Relaxed structures from a DFT study of Si at the Σ5 (310)[001] symmetric tilt grain boundary in fcc Rh

They can include metastable forms and reference structures, such as a clean host or a free molecule. Learned potentials proposed many of the starting structures, and made any amorphous part.

A periodic cell (Rh151Si), relaxed in r2SCAN with the first 24 atoms held:
152
Lattice="7.6012 6.0093 0 -7.6012 6.0093 0 0 0 23.541" pbc="T T T"
Rh -1.9 2.79 0.584
Rh 1.9 2.79 0.584
Rh -1.9 8.799 0.584
Rh 1.9 8.799 0.584
Rh 0 0.885 0.99
Rh -3.801 6.894 0.99
Rh 0 6.894 0.99
Rh 3.801 6.894 0.99
Rh -5.701 5.105 1.767
Rh -1.9 5.105 1.767
Rh 1.9 5.105 1.767
Rh 5.701 5.105 1.767
Rh -1.9 2.1 21.774
Rh 1.9 2.1 21.774
Rh -1.9 8.109 21.774
Rh 1.9 8.109 21.774
Rh -3.8 3.89 22.551
Rh 0 3.889 22.551
Rh 3.8 3.89 22.551
Rh 0 9.899 22.551
Rh -5.701 5.795 22.957
Rh -1.9 5.795 22.957
Rh 1.9 5.794 22.957
Rh 5.701 5.795 22.957
Rh -3.8 3.298 2.275
Rh 0 3.298 2.269
Rh 3.8 3.299 2.268
Rh 0.001 9.307 2.269
Rh -1.899 1.504 2.855
Rh 1.9 1.505 2.854
Rh -1.898 7.514 2.855
Rh 1.901 7.514 2.854
Rh -3.802 5.699 3.482
Rh 0 5.699 3.481
Rh 3.799 5.698 3.488
Rh -0.003 11.709 3.482
Rh -1.896 3.899 4.116
Rh 1.898 3.893 4.114
Rh -1.9 9.903 4.114
Rh 1.895 9.908 4.117
Rh -0.005 2.096 4.693
Rh -3.8 8.105 4.69
Rh 0.005 8.106 4.693
Rh 3.8 8.116 4.678
Rh -5.705 6.318 5.265
Rh -1.899 6.317 5.264
Rh 1.902 6.318 5.269
Rh 5.697 6.317 5.27
Rh -3.803 4.514 5.892
Rh -0.003 4.507 5.886
Rh 3.799 4.501 5.885
Rh -0.001 10.517 5.886
Rh -1.907 2.696 6.51
Rh 1.897 2.694 6.51
Rh -1.902 8.703 6.51
Rh 1.901 8.705 6.511
Rh -0.01 0.906 7.092
Rh -3.804 6.912 7.086
Rh 0.003 6.917 7.092
Rh 3.797 6.899 7.118
Rh -5.716 5.115 7.663
Rh -1.893 5.116 7.663
Rh 1.909 5.115 7.67
Rh 5.684 5.114 7.672
Rh -3.804 3.325 8.286
Rh 0.005 3.316 8.291
Rh 3.797 3.328 8.306
Rh -0.013 9.326 8.291
Rh 1.888 1.498 8.92
Rh -1.898 7.508 8.921
Rh 1.932 7.498 8.921
Rh 5.661 7.499 8.921
Rh -3.803 5.714 9.5
Rh 0.018 5.711 9.528
Si 3.794 5.765 9.463
Rh -0.025 11.719 9.528
Rh -1.893 3.913 10.003
Rh 1.914 3.91 10.002
Rh -1.923 9.92 10.002
Rh 1.887 9.921 10.003
Rh -0.03 2.097 10.786
Rh -3.803 8.121 10.779
Rh 0.027 8.105 10.786
Rh 3.797 8.189 10.797
Rh 2 6.203 11.148
Rh 5.594 6.202 11.147
Rh -5.707 6.224 11.185
Rh -1.901 6.225 11.186
Rh -1.895 3.219 12.354
Rh 1.901 3.216 12.359
Rh -1.906 9.226 12.359
Rh 1.89 9.23 12.355
Rh 0.006 5.122 12.732
Rh -0.017 11.132 12.733
Rh -3.807 5.121 12.753
Rh 3.794 5.093 12.809
Rh -5.704 6.91 13.536
Rh -1.905 6.909 13.537
Rh 1.901 6.904 13.523
Rh 5.691 6.903 13.522
Rh -0.002 2.704 14.032
Rh -3.803 8.71 14.043
Rh -0.004 8.713 14.032
Rh 3.798 8.715 14.023
Rh -1.9 4.504 14.616
Rh 1.888 4.5 14.629
Rh -1.896 10.51 14.629
Rh 1.892 10.514 14.617
Rh -0.006 0.308 15.244
Rh 0.002 6.317 15.244
Rh -3.803 6.314 15.251
Rh 3.797 6.317 15.251
Rh -1.901 2.113 15.871
Rh 1.899 2.11 15.881
Rh -1.899 8.119 15.881
Rh 1.899 8.122 15.872
Rh -3.802 3.906 16.447
Rh -0.004 3.907 16.454
Rh 3.799 3.908 16.457
Rh 0.001 9.916 16.454
Rh -5.705 5.698 17.03
Rh -1.902 5.698 17.03
Rh 1.897 5.7 17.032
Rh 5.698 5.7 17.032
Rh -0.003 1.499 17.654
Rh -3.803 7.508 17.654
Rh -0.001 7.508 17.654
Rh 3.799 7.508 17.652
Rh -1.904 3.307 18.273
Rh 1.899 3.309 18.277
Rh -1.901 9.318 18.277
Rh 1.902 9.316 18.273
Rh -3.802 5.099 18.851
Rh -0.003 5.1 18.853
Rh 3.799 5.1 18.854
Rh -0.002 11.109 18.853
Rh -5.704 6.896 19.429
Rh -1.903 6.896 19.429
Rh 1.898 6.895 19.43
Rh 5.697 6.896 19.429
Rh -0.003 2.691 20.057
Rh -3.802 8.701 20.059
Rh -0.001 8.701 20.057
Rh 3.799 8.7 20.059
Rh -5.701 4.507 20.686
Rh -1.901 4.506 20.686
Rh 1.9 4.507 20.687
Rh 5.701 4.507 20.687
Rh 0 0.293 21.271
Rh -3.801 6.302 21.272
Rh -0.001 6.303 21.272
Rh 3.8 6.303 21.273

A periodic cell (Rh151Si), relaxed in r2SCAN with the first 24 atoms held:
152
Lattice="7.6012 6.0093 0 -7.6012 6.0093 0 0 0 23.541" pbc="T T T"
Rh -1.9 2.79 0.584
Rh 1.9 2.79 0.584
Rh -1.9 8.799 0.584
Rh 1.9 8.799 0.584
Rh 0 0.885 0.99
Rh -3.801 6.894 0.99
Rh 0 6.894 0.99
Rh 3.801 6.894 0.99
Rh -5.701 5.105 1.767
Rh -1.9 5.105 1.767
Rh 1.9 5.105 1.767
Rh 5.701 5.105 1.767
Rh -1.9 2.1 21.774
Rh 1.9 2.1 21.774
Rh -1.9 8.109 21.774
Rh 1.9 8.109 21.774
Rh -3.8 3.89 22.551
Rh 0 3.889 22.551
Rh 3.8 3.89 22.551
Rh 0 9.899 22.551
Rh -5.701 5.795 22.957
Rh -1.9 5.795 22.957
Rh 1.9 5.794 22.957
Rh 5.701 5.795 22.957
Rh -3.8 3.297 2.266
Rh 0.001 3.301 2.264
Rh 3.8 3.298 2.271
Rh -0.002 9.31 2.264
Rh -1.89 1.506 2.858
Rh -5.7 7.51 2.858
Rh -1.898 7.51 2.857
Rh 1.892 7.515 2.858
Rh -3.801 5.693 3.486
Rh 0.001 5.693 3.485
Rh 3.799 5.7 3.48
Rh -0.002 11.702 3.485
Rh -1.901 3.89 4.11
Rh 1.9 3.891 4.115
Rh -1.902 9.9 4.116
Rh 1.9 9.899 4.109
Rh 0.004 2.095 4.687
Rh -3.8 8.101 4.689
Rh -0.003 8.105 4.687
Rh 3.801 8.103 4.688
Rh -5.699 6.311 5.268
Rh -1.905 6.311 5.268
Rh 1.899 6.309 5.261
Rh 5.701 6.309 5.261
Rh -3.802 4.497 5.887
Rh -0.001 4.505 5.886
Rh 3.799 4.482 5.908
Rh -0.002 10.512 5.886
Rh -1.898 2.685 6.507
Rh 1.916 2.696 6.526
Rh -1.92 8.705 6.527
Rh 1.892 8.694 6.507
Rh 0.003 0.896 7.084
Rh -3.806 6.934 7.108
Rh -0.01 6.905 7.083
Rh 3.797 6.905 7.077
Rh -5.707 5.11 7.659
Rh -1.9 5.111 7.659
Rh 1.919 5.098 7.652
Rh 5.677 5.098 7.653
Rh -3.802 3.301 8.287
Rh 0 3.303 8.283
Rh -0.005 9.312 8.283
Si 3.797 3.262 8.398
Rh -5.69 7.506 8.913
Rh -1.919 7.505 8.912
Rh 1.895 7.493 8.919
Rh 5.702 7.494 8.919
Rh -3.803 5.692 9.506
Rh 0.013 5.696 9.504
Rh 3.798 5.69 9.466
Rh -0.018 11.704 9.506
Rh -1.895 3.893 9.995
Rh 1.925 3.881 9.966
Rh -1.932 9.89 9.966
Rh 1.891 9.901 9.994
Rh -0.003 2.097 10.79
Rh -3.802 8.11 10.76
Rh 0 8.106 10.785
Rh 3.8 8.119 10.801
Rh -5.713 6.203 11.184
Rh -1.893 6.204 11.185
Rh 1.913 6.2 11.179
Rh 5.683 6.198 11.178
Rh 1.904 3.225 12.34
Rh -1.91 9.233 12.341
Rh -1.905 3.227 12.352
Rh 1.897 9.236 12.351
Rh -3.807 5.127 12.752
Rh 0.001 5.124 12.758
Rh 3.794 5.127 12.772
Rh -0.013 11.133 12.756
Rh -5.704 6.919 13.528
Rh -1.907 6.918 13.528
Rh 1.897 6.917 13.528
Rh 5.694 6.918 13.527
Rh -0.001 2.714 14.027
Rh -3.805 8.723 14.034
Rh -0.006 8.722 14.028
Rh 3.797 8.725 14.034
Rh -1.902 4.511 14.62
Rh 1.896 4.509 14.618
Rh 5.697 4.509 14.618
Rh 1.893 10.52 14.619
Rh -0.003 0.316 15.246
Rh -3.804 6.323 15.246
Rh -0.003 6.325 15.246
Rh 3.798 6.324 15.25
Rh -1.901 2.12 15.874
Rh 1.9 2.119 15.876
Rh -1.902 8.128 15.876
Rh 1.898 8.129 15.875
Rh -3.803 3.914 16.453
Rh -0.002 3.914 16.453
Rh 3.798 3.914 16.454
Rh -0.002 9.923 16.452
Rh -5.705 5.705 17.029
Rh -1.903 5.705 17.03
Rh 1.897 5.705 17.029
Rh 5.698 5.705 17.029
Rh -0.002 1.505 17.652
Rh -3.803 7.514 17.652
Rh -0.003 7.513 17.652
Rh 3.798 7.515 17.651
Rh -1.902 3.313 18.275
Rh 1.899 3.313 18.275
Rh -1.901 9.323 18.275
Rh 1.899 9.323 18.276
Rh -3.803 5.104 18.852
Rh -0.003 5.104 18.853
Rh 3.798 5.104 18.852
Rh -0.003 11.113 18.852
Rh -5.704 6.9 19.428
Rh -1.904 6.899 19.428
Rh 1.897 6.899 19.427
Rh 5.697 6.899 19.427
Rh -0.002 2.694 20.057
Rh -3.802 8.704 20.057
Rh -0.001 8.703 20.057
Rh 3.799 8.704 20.057
Rh -5.701 4.509 20.686
Rh -1.901 4.508 20.686
Rh 1.9 4.509 20.686
Rh 5.701 4.509 20.686
Rh -0.001 0.294 21.272
Rh -3.801 6.305 21.272
Rh 0 6.304 21.272
Rh 3.8 6.304 21.271

A periodic cell (Rh151Si), relaxed in r2SCAN with the first 24 atoms held:
152
Lattice="7.6012 6.0093 0 -7.6012 6.0093 0 0 0 23.541" pbc="T T T"
Rh -1.9 2.79 0.584
Rh 1.9 2.79 0.584
Rh -1.9 8.799 0.584
Rh 1.9 8.799 0.584
Rh 0 0.885 0.99
Rh -3.801 6.894 0.99
Rh 0 6.894 0.99
Rh 3.801 6.894 0.99
Rh -5.701 5.105 1.767
Rh -1.9 5.105 1.767
Rh 1.9 5.105 1.767
Rh 5.701 5.105 1.767
Rh -1.9 2.1 21.774
Rh 1.9 2.1 21.774
Rh -1.9 8.109 21.774
Rh 1.9 8.109 21.774
Rh -3.8 3.89 22.551
Rh 0 3.889 22.551
Rh 3.8 3.89 22.551
Rh 0 9.899 22.551
Rh -5.701 5.795 22.957
Rh -1.9 5.795 22.957
Rh 1.9 5.794 22.957
Rh 5.701 5.795 22.957
Rh -3.801 3.308 2.268
Rh 0 3.307 2.265
Rh 3.801 3.31 2.264
Rh 0 9.316 2.266
Rh -1.899 1.514 2.854
Rh 1.903 1.513 2.854
Rh -1.901 7.523 2.854
Rh 1.9 7.523 2.854
Rh -3.801 5.712 3.483
Rh -0.002 5.713 3.482
Rh 3.8 5.713 3.485
Rh -0.001 11.722 3.481
Rh -1.9 3.912 4.112
Rh 1.901 3.913 4.112
Rh -1.902 9.922 4.112
Rh 1.898 9.92 4.112
Rh 0.003 2.121 4.685
Rh -3.802 8.133 4.689
Rh -0.005 8.131 4.686
Rh 3.799 8.127 4.686
Rh -5.702 6.341 5.265
Rh -1.901 6.342 5.266
Rh 1.894 6.343 5.267
Rh 5.705 6.343 5.265
Rh -3.802 4.534 5.889
Rh 0 4.534 5.889
Rh 3.798 4.546 5.883
Rh -0.004 10.544 5.889
Rh -1.903 2.727 6.506
Rh 1.899 2.74 6.513
Rh -1.907 8.749 6.514
Rh 1.897 8.738 6.506
Rh -0.006 0.942 7.08
Rh 3.796 6.949 7.089
Rh -3.804 6.955 7.074
Rh -0.001 6.951 7.08
Rh -5.705 5.157 7.663
Rh -1.903 5.158 7.663
Rh 1.896 5.16 7.673
Rh 5.697 5.161 7.672
Rh -3.803 3.339 8.289
Rh 3.797 3.342 8.349
Rh -0.015 3.366 8.296
Rh 0.008 9.375 8.296
Rh -1.899 1.545 8.915
Rh 1.896 1.551 8.903
Rh -1.908 7.56 8.906
Rh 1.891 7.554 8.916
Rh -3.804 5.75 9.47
Rh -0.026 5.774 9.523
Rh 3.798 5.762 9.516
Rh 0.018 11.783 9.522
Rh -1.922 3.976 10.029
Rh 1.876 3.959 10.019
Rh -1.885 9.969 10.018
Rh 1.914 9.985 10.029
Si -3.809 8.098 10.649
Rh -0.016 2.177 10.764
Rh 0.009 8.187 10.764
Rh 3.798 8.17 10.769
Rh -5.649 6.347 11.206
Rh -1.959 6.348 11.206
Rh 1.891 6.279 11.191
Rh 5.704 6.28 11.191
Rh 2.011 3.08 12.299
Rh -2.017 9.089 12.299
Rh -1.907 3.176 12.362
Rh 1.9 9.184 12.361
Rh 0.004 5.057 12.706
Rh 3.794 5.093 12.729
Rh -0.016 11.065 12.705
Rh -3.808 5.069 12.762
Rh -5.702 6.839 13.591
Rh -1.907 6.839 13.591
Rh 1.894 6.865 13.552
Rh 5.697 6.865 13.552
Rh 0.017 2.657 14.016
Rh -0.026 8.668 14.016
Rh 3.797 8.668 14.046
Rh -3.805 8.654 14.099
Rh -1.894 4.448 14.625
Rh 1.899 4.446 14.593
Rh -1.909 10.456 14.593
Rh 1.885 10.457 14.624
Rh 3.797 6.273 15.249
Rh -0.01 0.263 15.254
Rh -3.804 6.262 15.279
Rh 0.003 6.272 15.255
Rh -1.894 2.076 15.88
Rh 1.891 2.074 15.898
Rh -1.893 8.085 15.898
Rh 1.891 8.085 15.881
Rh -3.803 3.873 16.46
Rh 0.004 3.871 16.451
Rh 3.797 3.876 16.456
Rh -0.008 9.88 16.451
Rh -5.712 5.664 17.04
Rh -1.897 5.664 17.04
Rh 1.899 5.664 17.027
Rh 5.696 5.664 17.027
Rh 3.798 7.479 17.647
Rh -0.006 1.471 17.661
Rh -3.803 7.482 17.665
Rh 0.002 7.48 17.661
Rh -1.902 3.285 18.279
Rh 1.899 3.286 18.283
Rh -1.902 9.296 18.283
Rh 1.899 9.294 18.279
Rh -3.803 5.08 18.857
Rh 0 5.078 18.856
Rh 3.798 5.078 18.856
Rh -0.005 11.087 18.856
Rh -5.706 6.879 19.434
Rh -1.903 6.879 19.434
Rh 1.901 6.876 19.428
Rh 5.694 6.876 19.428
Rh -0.003 2.677 20.058
Rh -3.802 8.687 20.062
Rh -0.001 8.686 20.058
Rh 3.799 8.686 20.057
Rh -1.901 4.498 20.688
Rh 1.901 4.497 20.69
Rh -1.902 10.507 20.69
Rh 1.9 10.507 20.689
Rh -0.002 0.285 21.272
Rh -3.801 6.295 21.274
Rh 0 6.294 21.273
Rh 3.8 6.295 21.276

A slab (Rh152Si), relaxed in r2SCAN with the first 24 atoms held:
153
Lattice="7.6012 6.0093 0 -7.6012 6.0093 0 0 0 35.29" pbc="T T F"
Rh -1.902 2.07 15.888
Rh 1.899 2.069 15.888
Rh -1.902 8.079 15.888
Rh 1.899 8.079 15.888
Rh -3.802 3.863 16.633
Rh -0.002 3.863 16.633
Rh 3.799 3.863 16.633
Rh -0.002 9.872 16.633
Rh -5.702 5.768 17.058
Rh -1.902 5.768 17.058
Rh 1.899 5.768 17.058
Rh 5.699 5.768 17.058
Rh -1.902 2.848 18.229
Rh 1.899 2.848 18.229
Rh -1.902 8.857 18.229
Rh 1.899 8.857 18.229
Rh -0.002 0.94 18.611
Rh -3.802 6.949 18.611
Rh -0.002 6.949 18.611
Rh 3.799 6.949 18.611
Rh -5.702 5.164 19.42
Rh -1.902 5.164 19.42
Rh 1.899 5.164 19.42
Rh 5.699 5.164 19.42
Si -3.807 7.447 6.226
Rh 1.984 3.242 6.437
Rh -1.994 9.252 6.436
Rh -1.9 3.273 6.478
Rh 1.888 9.281 6.481
Rh 0.021 5.035 7.029
Rh -3.807 5.089 6.962
Rh 3.795 5.099 7.047
Rh -0.029 11.045 7.029
Rh -5.745 6.852 7.541
Rh -1.866 6.852 7.541
Rh 1.893 6.875 7.567
Rh 5.699 6.874 7.57
Rh 0.019 2.649 8.083
Rh -0.032 8.658 8.084
Rh 3.796 8.664 8.119
Rh -3.805 8.725 8.225
Rh -1.903 4.49 8.733
Rh 1.892 10.5 8.735
Rh 1.896 4.494 8.755
Rh -1.906 10.505 8.754
Rh -0.021 0.296 9.368
Rh -3.804 6.296 9.362
Rh 0.012 6.305 9.366
Rh 3.797 6.304 9.363
Rh -1.904 2.083 9.938
Rh 1.896 8.091 9.938
Rh 1.892 2.075 9.962
Rh -1.9 8.085 9.962
Rh -3.805 3.885 10.539
Rh 0 3.878 10.544
Rh -0.007 9.886 10.544
Rh 3.796 3.903 10.603
Rh -5.709 5.673 11.128
Rh -1.899 5.674 11.129
Rh 1.901 5.679 11.149
Rh 5.693 5.679 11.15
Rh -0.007 1.472 11.759
Rh -3.805 7.478 11.755
Rh 0 7.481 11.758
Rh 3.797 7.491 11.759
Rh -1.902 3.267 12.355
Rh 1.895 3.268 12.369
Rh -1.9 9.276 12.369
Rh 1.897 9.275 12.355
Rh -3.804 5.067 12.943
Rh -0.005 5.069 12.946
Rh -0.001 11.078 12.946
Rh 3.798 5.076 12.968
Rh -5.705 6.869 13.539
Rh -1.904 6.868 13.54
Rh 1.899 6.869 13.541
Rh 5.695 6.869 13.541
Rh -0.006 2.663 14.161
Rh -3.803 8.671 14.161
Rh 0.001 8.672 14.16
Rh 3.798 8.677 14.165
Rh -1.902 4.474 14.777
Rh 1.897 4.473 14.782
Rh -1.901 10.482 14.782
Rh 1.898 10.484 14.777
Rh -0.001 0.261 15.37
Rh -3.802 6.27 15.367
Rh -0.002 6.27 15.37
Rh 3.799 6.274 15.376
Rh -3.802 3.354 19.918
Rh -0.001 3.355 19.917
Rh 3.8 3.355 19.917
Rh -0.001 9.364 19.917
Rh -1.902 1.558 20.498
Rh 1.899 1.558 20.497
Rh -1.902 7.567 20.498
Rh 1.899 7.568 20.498
Rh -3.803 5.756 21.128
Rh -0.003 5.757 21.127
Rh 3.798 5.756 21.128
Rh -0.003 11.766 21.127
Rh -1.903 3.951 21.748
Rh 1.897 3.951 21.748
Rh -1.904 9.96 21.748
Rh 1.897 9.96 21.748
Rh -0.003 2.149 22.334
Rh -3.803 8.159 22.334
Rh -0.003 8.159 22.334
Rh 3.798 8.159 22.334
Rh -5.703 6.358 22.926
Rh -1.903 6.358 22.926
Rh 1.898 6.358 22.926
Rh 5.699 6.358 22.926
Rh -3.804 4.564 23.527
Rh -0.003 4.564 23.527
Rh 3.797 4.564 23.527
Rh -0.003 10.573 23.527
Rh -1.903 2.756 24.147
Rh 1.897 2.756 24.147
Rh -1.903 8.765 24.147
Rh 1.897 8.765 24.147
Rh -0.004 0.965 24.732
Rh -3.805 6.974 24.732
Rh -0.004 6.974 24.732
Rh 3.797 6.974 24.732
Rh -5.705 5.169 25.341
Rh -1.904 5.169 25.341
Rh 1.897 5.169 25.342
Rh 5.697 5.169 25.342
Rh -3.805 3.393 25.922
Rh -0.004 3.393 25.923
Rh 3.797 3.393 25.923
Rh -0.004 9.402 25.923
Rh -1.905 1.575 26.529
Rh 1.895 1.575 26.529
Rh -1.905 7.585 26.529
Rh 1.895 7.585 26.529
Rh -3.806 5.743 27.168
Rh -0.006 5.743 27.169
Rh 3.795 5.743 27.168
Rh -0.005 11.752 27.168
Rh -1.905 3.952 27.714
Rh 1.896 3.952 27.714
Rh -1.905 9.961 27.714
Rh 1.896 9.961 27.714
Rh -0.005 2.139 28.245
Rh -3.806 8.148 28.245
Rh -0.005 8.148 28.245
Rh 3.796 8.148 28.245
Rh -5.706 6.383 28.793
Rh -1.906 6.383 28.793
Rh 1.895 6.383 28.793
Rh 5.696 6.383 28.793

A slab (Rh151Si), relaxed in r2SCAN with the first 24 atoms held:
152
Lattice="7.6012 6.0093 0 -7.6012 6.0093 0 0 0 35.29" pbc="T T F"
Rh -1.902 2.07 15.888
Rh 1.899 2.069 15.888
Rh -1.902 8.079 15.888
Rh 1.899 8.079 15.888
Rh -3.802 3.863 16.633
Rh -0.002 3.863 16.633
Rh 3.799 3.863 16.633
Rh -0.002 9.872 16.633
Rh -5.702 5.768 17.058
Rh -1.902 5.768 17.058
Rh 1.899 5.768 17.058
Rh 5.699 5.768 17.058
Rh -1.902 2.848 18.229
Rh 1.899 2.848 18.229
Rh -1.902 8.857 18.229
Rh 1.899 8.857 18.229
Rh -0.002 0.94 18.611
Rh -3.802 6.949 18.611
Rh -0.002 6.949 18.611
Rh 3.799 6.949 18.611
Rh -5.702 5.164 19.42
Rh -1.902 5.164 19.42
Rh 1.899 5.164 19.42
Rh 5.699 5.164 19.42
Rh -1.906 3.29 6.496
Rh 1.895 3.29 6.496
Rh -1.906 9.299 6.496
Rh 1.895 9.299 6.496
Rh -3.805 5.055 7.044
Rh -0.005 5.055 7.044
Rh 3.796 5.055 7.044
Rh -0.005 11.065 7.044
Rh -5.705 6.869 7.574
Rh -1.905 6.868 7.574
Rh 1.896 6.869 7.574
Rh 5.697 6.868 7.574
Rh -0.006 2.65 8.12
Rh -3.806 8.66 8.12
Rh -0.005 8.66 8.12
Rh 3.795 8.66 8.121
Rh -1.906 4.492 8.76
Rh 1.895 4.492 8.76
Rh -1.906 10.502 8.76
Rh 1.895 10.502 8.76
Rh -0.004 0.301 9.366
Rh -3.804 6.31 9.366
Rh -0.004 6.31 9.366
Rh 3.797 6.31 9.366
Rh -1.904 2.076 9.947
Rh 1.897 2.076 9.947
Rh -1.904 8.085 9.947
Rh 1.897 8.085 9.947
Rh -3.805 3.881 10.556
Rh -0.004 3.881 10.556
Rh 3.797 3.881 10.556
Rh -0.004 9.89 10.556
Rh -5.704 5.673 11.142
Rh -1.903 5.673 11.142
Rh 1.897 5.673 11.142
Rh 5.698 5.673 11.142
Rh -0.003 1.471 11.762
Rh -3.804 7.48 11.762
Rh -0.003 7.48 11.762
Rh 3.797 7.48 11.762
Rh -1.903 3.263 12.361
Rh 1.898 3.263 12.361
Rh -1.903 9.273 12.361
Rh 1.898 9.273 12.361
Rh -3.803 5.067 12.951
Rh -0.003 5.067 12.951
Rh 3.798 5.067 12.951
Rh -0.003 11.077 12.951
Rh -5.704 6.868 13.544
Rh -1.904 6.868 13.543
Rh 1.897 6.868 13.543
Rh 5.698 6.868 13.544
Rh -0.003 2.662 14.162
Rh -3.803 8.671 14.162
Rh -0.003 8.671 14.162
Rh 3.798 8.671 14.162
Rh -1.902 4.473 14.779
Rh 1.899 4.473 14.78
Rh -1.902 10.483 14.779
Rh 1.899 10.482 14.779
Rh -0.001 0.261 15.372
Rh -3.802 6.271 15.372
Rh -0.001 6.271 15.372
Rh 3.799 6.27 15.372
Rh -3.802 3.357 19.917
Rh -0.002 3.356 19.916
Rh 3.797 3.354 19.913
Rh 0.001 9.364 19.913
Rh -1.902 1.561 20.495
Rh 1.897 1.558 20.495
Rh -1.902 7.571 20.496
Rh 1.901 7.567 20.496
Rh -3.803 5.757 21.125
Rh -0.004 5.757 21.126
Rh 3.801 5.757 21.126
Rh -0.006 11.767 21.125
Rh -1.904 3.95 21.748
Rh 1.895 3.95 21.747
Rh -1.904 9.963 21.749
Rh 1.898 9.96 21.748
Rh -0.001 2.151 22.334
Rh -3.806 8.161 22.329
Rh 0 8.161 22.329
Rh 3.795 8.16 22.334
Rh -5.701 6.362 22.92
Rh -1.904 6.359 22.924
Rh 1.895 6.361 22.922
Rh 5.698 6.362 22.928
Rh -3.806 4.563 23.529
Rh -0.001 4.564 23.53
Rh 3.79 4.568 23.53
Rh 0.004 10.578 23.528
Rh -1.903 2.759 24.148
Rh -1.904 8.789 24.098
Rh 1.901 2.75 24.155
Rh 1.893 8.76 24.155
Rh -0.001 0.968 24.73
Rh -3.803 6.971 24.724
Rh -0.008 6.97 24.724
Rh 3.793 6.978 24.73
Rh -5.716 5.164 25.32
Rh -1.904 5.166 25.342
Rh 1.908 5.164 25.323
Rh 5.697 5.169 25.342
Rh -3.801 3.395 25.931
Rh -0.008 3.396 25.933
Rh 3.803 3.379 25.935
Rh -0.011 9.39 25.934
Rh -1.904 1.57 26.52
Rh 1.913 1.575 26.545
Rh -1.905 7.609 26.485
Rh 1.876 7.583 26.544
Rh -3.818 5.731 27.184
Rh 0.003 5.733 27.189
Rh 3.794 5.744 27.157
Rh -0.003 11.753 27.156
Rh 1.893 3.946 27.715
Rh -1.908 3.967 27.736
Rh -1.905 9.976 27.703
Rh 1.898 9.954 27.714
Rh 0.001 2.131 28.244
Rh 3.789 8.14 28.243
Rh -3.754 8.104 28.292
Rh -0.055 8.11 28.291
Si -1.909 6.37 28.511
Rh -5.73 6.364 28.794
Rh 1.919 6.366 28.793
Rh 5.696 6.391 28.791
